Relaxed crystal structures

Na4MgWO6 (C2), relaxed in r2SCAN+rVV10:
{"group": "C2", "cell": {"a": 5.395, "b": 9.318, "c": 5.611, "beta": 109.11}, "sites": [["W", "2a", 0, 0, 0], ["Mg", "2a", 0, 0.3345, 0], ["Na", "2a", 0, 0.667, 0], ["Na", "2b", 0, 0.5074, 0.5], ["Na", "2b", 0, 0.1728, 0.5], ["Na", "2b", 0, 0.8246, 0.5], ["O", "4c", 0.775, 0.9878, 0.2057], ["O", "4c", 0.1993, 0.1558, 0.2082], ["O", "4c", 0.2369, 0.8592, 0.2088]]}

Na4MgWO6 (Fdd2), relaxed in r2SCAN+rVV10:
{"group": "Fdd2", "cell": {"a": 6.379, "b": 8.94, "c": 18.559}, "sites": [["W", "8a", 0, 0, 0], ["Mg", "8a", 0, 0, 0.1685], ["Na", "8a", 0, 0, 0.3402], ["Na", "8a", 0, 0, 0.505], ["Na", "8a", 0, 0, 0.6611], ["Na", "8a", 0, 0, 0.8307], ["O", "16b", 0.2034, 0.0011, 0.0786], ["O", "16b", 0.9913, 0.2161, 0.9945], ["O", "16b", 0.7765, 0.01, 0.9297]]}

Na4MgWO6 (C2/c), relaxed in r2SCAN+rVV10:
{"group": "C2/c", "cell": {"a": 5.39, "b": 9.327, "c": 11.216, "beta": 109.04}, "sites": [["W", "4e", 0, 0.3331, 0.25], ["Mg", "4e", 0, 0.6678, 0.25], ["Na", "4e", 0, 0.0009, 0.25], ["Na", "4b", 0, 0.5, 0], ["Na", "8f", 0.0079, 0.1584, 0.0005], ["O", "8f", 0.7748, 0.322, 0.354], ["O", "8f", 0.1994, 0.4893, 0.3541], ["O", "8f", 0.2369, 0.1936, 0.3533]]}

Na12Mg2W3O17 (P-1), relaxed in r2SCAN+rVV10:
{"group": "P-1", "cell": {"a": 5.606, "b": 5.423, "c": 12.835, "alpha": 82.67, "beta": 85.8, "gamma": 99.13}, "sites": [["W", "1a", 0, 0, 0], ["W", "2i", 0.1692, 0.4147, 0.351], ["Mg", "2i", 0.1049, 0.9411, 0.2333], ["Na", "2i", 0.3595, 0.8195, 0.713], ["Na", "2i", 0.6974, 0.6634, 0.4078], ["Na", "2i", 0.0506, 0.474, 0.1163], ["Na", "2i", 0.4252, 0.2909, 0.8276], ["Na", "2i", 0.759, 0.1155, 0.5253], ["Na", "2i", 0.4647, 0.7531, 0.9419], ["O", "1g", 0, 0.5, 0.5], ["O", "2i", 0.1493, 0.9266, 0.8668], ["O", "2i", 0.7559, 0.1224, 0.9159], ["O", "2i", 0.2027, 0.3251, 0.9755], ["O", "2i", 0.3089, 0.3199, 0.227], ["O", "2i", 0.925, 0.5685, 0.2783], ["O", "2i", 0.4092, 0.2983, 0.4282], ["O", "2i", 0.3525, 0.7552, 0.3218], ["O", "2i", 0.9632, 0.0912, 0.3697]]}

Na3MgTaO5 (P-1), relaxed in r2SCAN+rVV10:
{"group": "P-1", "cell": {"a": 5.647, "b": 5.403, "c": 8.348, "alpha": 101.83, "beta": 111.58, "gamma": 100.14}, "sites": [["Ta", "2i", 0.7891, 0.8971, 0.7921], ["Mg", "2i", 0.398, 0.6979, 0.3968], ["Na", "2i", 0.5936, 0.7819, 0.0997], ["Na", "2i", 0.1888, 0.5897, 0.6963], ["Na", "1c", 0, 0.5, 0], ["Na", "1b", 0, 0, 0.5], ["O", "2i", 0.165, 0.886, 0.9585], ["O", "2i", 0.4477, 0.9546, 0.6536], ["O", "2i", 0.7758, 0.6583, 0.5726], ["O", "2i", 0.6134, 0.5734, 0.8265], ["O", "2i", 0.9511, 0.2119, 0.7429]]}

Na4MgWO6 (C2/m), relaxed in r2SCAN+rVV10:
{"group": "C2/m", "cell": {"a": 5.39, "b": 9.865, "c": 5.372, "beta": 112.16}, "sites": [["W", "2a", 0, 0, 0], ["Mg", "2d", 0, 0.5, 0.5], ["Na", "4g", 0, 0.3272, 0], ["Na", "4h", 0, 0.1771, 0.5], ["O", "4i", 0.7864, 0, 0.215], ["O", "8j", 0.2379, 0.1353, 0.2388]]}

Na4MgWO6 (P-1), relaxed in r2SCAN+rVV10:
{"group": "P-1", "cell": {"a": 5.356, "b": 5.6, "c": 9.447, "alpha": 73.42, "beta": 89.8, "gamma": 80.83}, "sites": [["Na", "1a", 0, 0, 0], ["Na", "1f", 0.5, 0, 0.5], ["Na", "2i", 0.0014, 0.9979, 0.6557], ["Na", "2i", 0.2479, 0.4972, 0.9183], ["Na", "2i", 0.479, 0.9978, 0.828], ["Mg", "2i", 0.2494, 0.4979, 0.5803], ["W", "2i", 0.2524, 0.5056, 0.2508], ["O", "2i", 0.0803, 0.2877, 0.77], ["O", "2i", 0.1246, 0.3027, 0.4422], ["O", "2i", 0.1529, 0.2873, 0.1531], ["O", "2i", 0.3534, 0.7236, 0.0777], ["O", "2i", 0.3774, 0.7006, 0.3764], ["O", "2i", 0.4146, 0.7002, 0.7017]]}
